Relaxed surfaces of SbO2 (C2/c)

Miller indices refer to the conventional cell with roughly a = 12.0 Å, b = 4.8 Å, c = 5.4 Å, beta = 104.6°. A slab's termination, or an adsorbate's site, needn't be the most stable one. Unless it was free, the lattice is the bulk crystal's, which may come from another functional.

A (100) slab (16 O and 8 Sb atoms), relaxed in r2SCAN+rVV10:
24
Lattice="4.8446 0 0 0 5.3704 0 0 0 25.9609" pbc="T T F"
Sb 1.061 1.376 7.825
O 1.878 4.975 8.253
O 2.758 2.182 8.363
O 4.663 0.462 9.36
O 0.314 2.936 9.409
Sb 1.263 4.573 10.045
Sb 3.565 1.956 10.108
O 2.167 0.789 10.84
O 2.731 3.553 10.824
O 0.393 4.294 11.832
O 4.4 1.623 11.909
Sb 3.794 5.187 12.94
Sb 1.05 2.476 13.021
O 0.445 0.67 14.052
O 4.452 3.369 14.129
O 2.677 1.504 15.121
O 2.114 4.11 15.137
Sb 1.28 0.336 15.853
Sb 3.582 3.09 15.916
O 0.181 1.83 16.601
O 4.53 4.726 16.552
O 2.087 0.11 17.598
O 2.966 2.688 17.708
Sb 3.784 0.916 18.136

A (100) slab (16 O and 8 Sb atoms), relaxed in r2SCAN+rVV10 with the first 10 atoms held:
24
Lattice="4.8446 0 0 0 5.3704 0 0 0 24.8142" pbc="T T F"
O 4.566 2.613 10.473
O 0.279 5.298 10.473
Sb 1.211 1.523 11.153
Sb 3.633 4.208 11.153
O 2.701 0.432 11.834
O 2.144 3.117 11.834
O 0.427 1.222 12.98
O 4.417 3.907 12.98
Sb 3.797 2.096 14.074
Sb 1.048 4.781 14.074
O 2.884 2.679 7.121
O 1.96 5.364 7.121
Sb 3.323 1.001 8.085
Sb 1.522 3.686 8.085
O 2.008 1.816 9.369
O 2.836 4.501 9.369
O 4.429 0.275 15.221
O 0.416 2.96 15.221
O 2.123 1.026 16.573
O 2.722 3.711 16.573
Sb 1.115 2.658 17.043
Sb 3.73 5.343 17.043
O 4.541 1.564 17.847
O 0.303 4.249 17.847

A (11-1) slab (24 O and 12 Sb atoms), relaxed in r2SCAN+rVV10:
36
Lattice="6.5075 0 0 3.0735 6.5472 0 0 0 25.2327" pbc="T T F"
O 7.019 6.152 7.161
Sb 8.988 6.451 7.281
O 5.915 1.832 7.679
O 4.453 6.248 8.835
O 3.467 1.581 8.996
Sb 6.395 6.125 9.008
O 6.317 4.138 9.062
Sb 5.045 2.711 9.158
O 8.473 5.963 9.193
O 3.635 3.848 9.992
Sb 3.447 5.798 10.611
O 5.73 1.838 10.71
Sb 2.038 2.641 10.915
O 6.187 6.321 10.952
O 8.263 4.528 11.575
O 5.468 4.117 12.319
O 3.346 2.334 12.409
Sb 5.324 2.203 12.616
Sb 6.86 5.476 12.616
O 7.302 2.072 12.824
O 5.179 0.288 12.914
O 5.458 6.425 13.657
Sb 2.101 1.764 14.318
O 7.534 4.632 14.28
O 4.918 2.567 14.522
Sb 3.767 5.154 14.622
O 0.505 0.557 15.241
O 5.248 4.99 16.039
Sb 5.603 1.695 16.075
O 4.33 0.268 16.171
O 7.18 2.825 16.236
Sb 7.325 4.828 16.225
O 2.76 4.705 16.398
O 4.732 2.573 17.553
Sb 4.733 4.502 17.951
O 6.702 4.801 18.072
